Relaxed surfaces of Pd16Se7 (I-43m)

Miller indices refer to the conventional cell with roughly a = 9.3 Å. A slab's termination, or an adsorbate's site, needn't be the most stable one. Unless it was free, the lattice is the bulk crystal's, which may come from another functional.

A (110) slab (32 Pd and 14 Se atoms), relaxed in RPBE with the first 20 atoms held:
46
Lattice="8.1554 0 0 -2.7185 7.6889 0 0 0 25.9893" pbc="T T F"
Se 5.437 1.922 10.469
Se 0 5.767 10.469
Pd 3.127 1.576 11.069
Pd 0.444 3.474 11.069
Pd 3.162 4.472 11.513
Se 0.822 1.163 11.785
Pd 5.881 3.588 12.156
Pd 1.423 6.74 12.156
Pd 4.78 6.76 12.19
Pd 1.97 0 13.799
Se 5.689 0 13.799
Pd -0.657 1.857 13.799
Pd 4.141 1.897 13.799
Se 2.718 3.844 13.799
Pd 0.409 4.537 13.799
Se -1.896 5.363 13.799
Pd 5.881 3.588 15.442
Pd 1.423 6.74 15.442
Pd 4.78 6.76 15.407
Se 0.822 1.163 15.813
Se 3.448 1.462 6.986
Se 0.229 3.738 6.986
Se 5.267 7.449 7.117
Pd 5.71 0.568 7.345
Pd -1.368 5.573 7.345
Pd 4.67 3.537 7.536
Pd 1.779 5.582 7.536
Pd 2.002 2.831 8.681
Pd 6.993 2.844 8.793
Pd 0.35 7.541 8.793
Se 3.481 4.924 9.151
Pd 0.354 0.5 9.387
Pd 5.814 5.38 9.928
Pd 3.135 7.275 9.928
Pd 3.204 4.531 16.087
Pd 3.227 1.503 16.411
Pd 0.342 3.544 16.411
Pd 5.948 5.375 17.672
Pd 3.085 7.4 17.672
Pd 0.397 0.561 18.034
Pd 6.308 2.514 17.965
Pd 0.267 6.785 17.965
Se 3.637 5.143 18.404
Pd 2.153 3.044 18.486
Se 4.191 1.353 18.693
Se -0.122 4.402 18.693

A (110) slab (32 Pd and 14 Se atoms), relaxed in RPBE with the first 30 atoms held:
46
Lattice="8.1554 0 0 -2.7185 7.6889 0 0 0 25.9893" pbc="T T F"
Se 4.191 1.353 6.046
Se -0.122 4.402 6.046
Pd 2.153 3.044 6.253
Se 3.637 5.143 6.335
Pd 0.397 0.561 6.705
Pd 6.308 2.514 6.775
Pd 0.267 6.785 6.775
Pd 5.948 5.375 7.067
Pd 3.085 7.4 7.067
Pd 3.227 1.503 8.329
Pd 0.342 3.544 8.329
Pd 3.204 4.531 8.652
Se 0.822 1.163 8.926
Pd 5.881 3.588 9.297
Pd 1.423 6.74 9.297
Pd 4.78 6.76 9.332
Pd 1.97 0 10.94
Se 5.689 0 10.94
Pd -0.657 1.857 10.94
Pd 4.141 1.897 10.94
Se 2.718 3.844 10.94
Pd 0.409 4.537 10.94
Se -1.896 5.363 10.94
Pd 4.78 6.76 12.549
Pd 5.881 3.588 12.584
Pd 1.423 6.74 12.584
Se 0.822 1.163 12.954
Pd 3.162 4.472 13.226
Pd 3.127 1.576 13.67
Pd 0.444 3.474 13.67
Se 5.482 1.904 14.273
Se -0.032 5.803 14.273
Pd 5.794 5.373 14.816
Pd 3.135 7.254 14.816
Pd 0.352 0.498 15.353
Se 3.468 4.905 15.593
Pd 7.007 2.846 15.958
Pd 0.347 7.555 15.958
Pd 1.997 2.825 16.069
Pd 4.677 3.535 17.203
Pd 1.774 5.588 17.203
Pd 5.708 0.569 17.395
Pd -1.366 5.571 17.395
Se 5.263 7.443 17.622
Se 3.451 1.468 17.768
Se 0.234 3.743 17.768

A (110) slab with C added as an adsorbate (1 C, 32 Pd and 14 Se atoms), relaxed in RPBE with the first 33 atoms held:
47
Lattice="8.1554 0 0 -2.7185 7.6889 0 0 0 25.9893" pbc="T T F"
Se 3.448 1.462 5.736
Se 0.229 3.738 5.736
Se 5.267 7.449 5.867
Pd 5.71 0.568 6.095
Pd -1.368 5.573 6.095
Pd 4.67 3.537 6.286
Pd 1.779 5.582 6.286
Pd 2.002 2.831 7.431
Pd 6.993 2.844 7.543
Pd 0.35 7.541 7.543
Se 3.481 4.924 7.901
Pd 0.354 0.5 8.137
Pd 5.814 5.38 8.678
Pd 3.135 7.275 8.678
Se 5.437 1.922 9.219
Se 0 5.767 9.219
Pd 3.127 1.576 9.819
Pd 0.444 3.474 9.819
Pd 3.162 4.472 10.263
Se 0.822 1.163 10.535
Pd 5.881 3.588 10.906
Pd 1.423 6.74 10.906
Pd 4.78 6.76 10.94
Pd 1.97 0 12.549
Se 5.689 0 12.549
Pd -0.657 1.857 12.549
Pd 4.141 1.897 12.549
Se 2.718 3.844 12.549
Pd 0.409 4.537 12.549
Se -1.896 5.363 12.549
Pd 5.881 3.588 14.192
Pd 1.423 6.74 14.192
Pd 4.78 6.76 14.157
Se 0.968 2.101 14.495
Pd 3.111 4.531 14.918
Pd 3.394 1.65 15.155
Pd 0.184 4.333 15.342
C -2.194 6.874 15.733
Pd -0.264 0.844 16.339
Pd -0.361 6.93 16.297
Pd 5.615 5.167 16.551
Pd 2.617 7.193 16.616
Pd 5.648 2.324 16.741
Pd 1.735 2.772 17.115
Se 3.2 4.917 17.346
Se 3.661 1.098 17.609
Se -0.651 3.66 17.621

A (110) slab with C added as an adsorbate (1 C, 32 Pd and 14 Se atoms), relaxed in RPBE with the first 33 atoms held:
47
Lattice="8.1554 0 0 -2.7185 7.6889 0 0 0 25.9893" pbc="T T F"
Se 3.448 1.462 5.736
Se 0.229 3.738 5.736
Se 5.267 7.449 5.867
Pd 5.71 0.568 6.095
Pd -1.368 5.573 6.095
Pd 4.67 3.537 6.286
Pd 1.779 5.582 6.286
Pd 2.002 2.831 7.431
Pd 6.993 2.844 7.543
Pd 0.35 7.541 7.543
Se 3.481 4.924 7.901
Pd 0.354 0.5 8.137
Pd 5.814 5.38 8.678
Pd 3.135 7.275 8.678
Se 5.437 1.922 9.219
Se 0 5.767 9.219
Pd 3.127 1.576 9.819
Pd 0.444 3.474 9.819
Pd 3.162 4.472 10.263
Se 0.822 1.163 10.535
Pd 5.881 3.588 10.906
Pd 1.423 6.74 10.906
Pd 4.78 6.76 10.94
Pd 1.97 0 12.549
Se 5.689 0 12.549
Pd -0.657 1.857 12.549
Pd 4.141 1.897 12.549
Se 2.718 3.844 12.549
Pd 0.409 4.537 12.549
Se -1.896 5.363 12.549
Pd 5.881 3.588 14.192
Pd 1.423 6.74 14.192
Pd 4.78 6.76 14.157
Se 1.181 1.475 14.48
Pd 3.185 4.547 14.86
Pd 3.665 1.707 15.215
Pd 0.319 3.951 15.252
Pd 5.785 5.339 16.427
Pd 0.159 0.609 16.458
Pd 2.908 7.32 16.483
Pd 0.017 6.961 16.573
C -0.441 5.072 16.718
Pd 6.148 2.445 16.76
Pd 1.982 2.774 17.177
Se 3.426 5.06 17.228
Se 4.08 1.258 17.606
Se -0.196 3.659 18.014

A (110) slab with C added as an adsorbate (1 C, 32 Pd and 14 Se atoms), relaxed in RPBE with the first 33 atoms held:
47
Lattice="8.1554 0 0 -2.7185 7.6889 0 0 0 25.9893" pbc="T T F"
Se 3.448 1.462 5.736
Se 0.229 3.738 5.736
Se 5.267 7.449 5.867
Pd 5.71 0.568 6.095
Pd -1.368 5.573 6.095
Pd 4.67 3.537 6.286
Pd 1.779 5.582 6.286
Pd 2.002 2.831 7.431
Pd 6.993 2.844 7.543
Pd 0.35 7.541 7.543
Se 3.481 4.924 7.901
Pd 0.354 0.5 8.137
Pd 5.814 5.38 8.678
Pd 3.135 7.275 8.678
Se 5.437 1.922 9.219
Se 0 5.767 9.219
Pd 3.127 1.576 9.819
Pd 0.444 3.474 9.819
Pd 3.162 4.472 10.263
Se 0.822 1.163 10.535
Pd 5.881 3.588 10.906
Pd 1.423 6.74 10.906
Pd 4.78 6.76 10.94
Pd 1.97 0 12.549
Se 5.689 0 12.549
Pd -0.657 1.857 12.549
Pd 4.141 1.897 12.549
Se 2.718 3.844 12.549
Pd 0.409 4.537 12.549
Se -1.896 5.363 12.549
Pd 5.881 3.588 14.192
Pd 1.423 6.74 14.192
Pd 4.78 6.76 14.157
Se 1.273 1.801 14.232
Pd 3.198 4.523 14.908
Pd 3.547 1.631 15.275
Pd 0.355 3.888 15.275
C 4.937 6.983 16.098
Pd 0.596 0.843 16.381
Pd 5.97 5.363 16.426
Pd 3.066 7.416 16.426
Pd 6.331 2.527 16.768
Pd 0.272 6.811 16.768
Pd 2.122 3 17.347
Se 3.563 5.039 17.285
Se 4.178 1.333 17.627
Se -0.136 4.383 17.627

A (110) slab with C added as an adsorbate (1 C, 32 Pd and 14 Se atoms), relaxed in RPBE with the first 30 atoms held:
47
Lattice="8.1554 0 0 -2.7185 7.6889 0 0 0 25.9893" pbc="T T F"
Se 4.191 1.353 6.046
Se -0.122 4.402 6.046
Pd 2.153 3.044 6.253
Se 3.637 5.143 6.335
Pd 0.397 0.561 6.705
Pd 6.308 2.514 6.775
Pd 0.267 6.785 6.775
Pd 5.948 5.375 7.067
Pd 3.085 7.4 7.067
Pd 3.227 1.503 8.329
Pd 0.342 3.544 8.329
Pd 3.204 4.531 8.652
Se 0.822 1.163 8.926
Pd 5.881 3.588 9.297
Pd 1.423 6.74 9.297
Pd 4.78 6.76 9.332
Pd 1.97 0 10.94
Se 5.689 0 10.94
Pd -0.657 1.857 10.94
Pd 4.141 1.897 10.94
Se 2.718 3.844 10.94
Pd 0.409 4.537 10.94
Se -1.896 5.363 10.94
Pd 4.78 6.76 12.549
Pd 5.881 3.588 12.584
Pd 1.423 6.74 12.584
Se 0.822 1.163 12.954
Pd 3.162 4.472 13.226
Pd 3.127 1.576 13.67
Pd 0.444 3.474 13.67
Se 5.548 1.831 14.28
Se 0.042 5.78 14.305
Pd 5.824 5.405 14.848
Pd 3.003 7.129 14.777
Pd 0.123 0.49 15.323
Se 3.629 4.554 15.708
Pd 6.973 3.034 15.949
Pd 0.085 7.62 16.079
Pd 1.719 2.768 16.287
Pd 4.438 2.242 16.534
C 1.3 0.932 16.859
Pd 1.713 5.477 17.132
Pd 4.254 6.654 17.284
Pd -1.272 5.651 17.535
Se 4.859 0.12 17.825
Se 0.104 3.712 17.941
Se 0.624 0.099 18.447

A (110) slab (32 Pd and 14 Se atoms), relaxed in RPBE with the first 33 atoms held:
46
Lattice="8.1554 0 0 -2.7185 7.6889 0 0 0 25.9893" pbc="T T F"
Se 3.448 1.462 5.736
Se 0.229 3.738 5.736
Se 5.267 7.449 5.867
Pd 5.71 0.568 6.095
Pd -1.368 5.573 6.095
Pd 4.67 3.537 6.286
Pd 1.779 5.582 6.286
Pd 2.002 2.831 7.431
Pd 6.993 2.844 7.543
Pd 0.35 7.541 7.543
Se 3.481 4.924 7.901
Pd 0.354 0.5 8.137
Pd 5.814 5.38 8.678
Pd 3.135 7.275 8.678
Se 5.437 1.922 9.219
Se 0 5.767 9.219
Pd 3.127 1.576 9.819
Pd 0.444 3.474 9.819
Pd 3.162 4.472 10.263
Se 0.822 1.163 10.535
Pd 5.881 3.588 10.906
Pd 1.423 6.74 10.906
Pd 4.78 6.76 10.94
Pd 1.97 0 12.549
Se 5.689 0 12.549
Pd -0.657 1.857 12.549
Pd 4.141 1.897 12.549
Se 2.718 3.844 12.549
Pd 0.409 4.537 12.549
Se -1.896 5.363 12.549
Pd 5.881 3.588 14.192
Pd 1.423 6.74 14.192
Pd 4.78 6.76 14.157
Se 1.016 1.441 14.431
Pd 3.221 4.553 14.835
Pd 3.403 1.589 15.183
Pd 0.365 3.746 15.184
Pd 5.989 5.386 16.407
Pd 3.086 7.439 16.407
Pd 0.418 0.582 16.539
Pd 6.363 2.541 16.717
Pd 0.279 6.84 16.716
Se 3.673 5.19 17.135
Pd 2.177 3.077 17.205
Se 4.239 1.389 17.491
Se -0.101 4.455 17.496
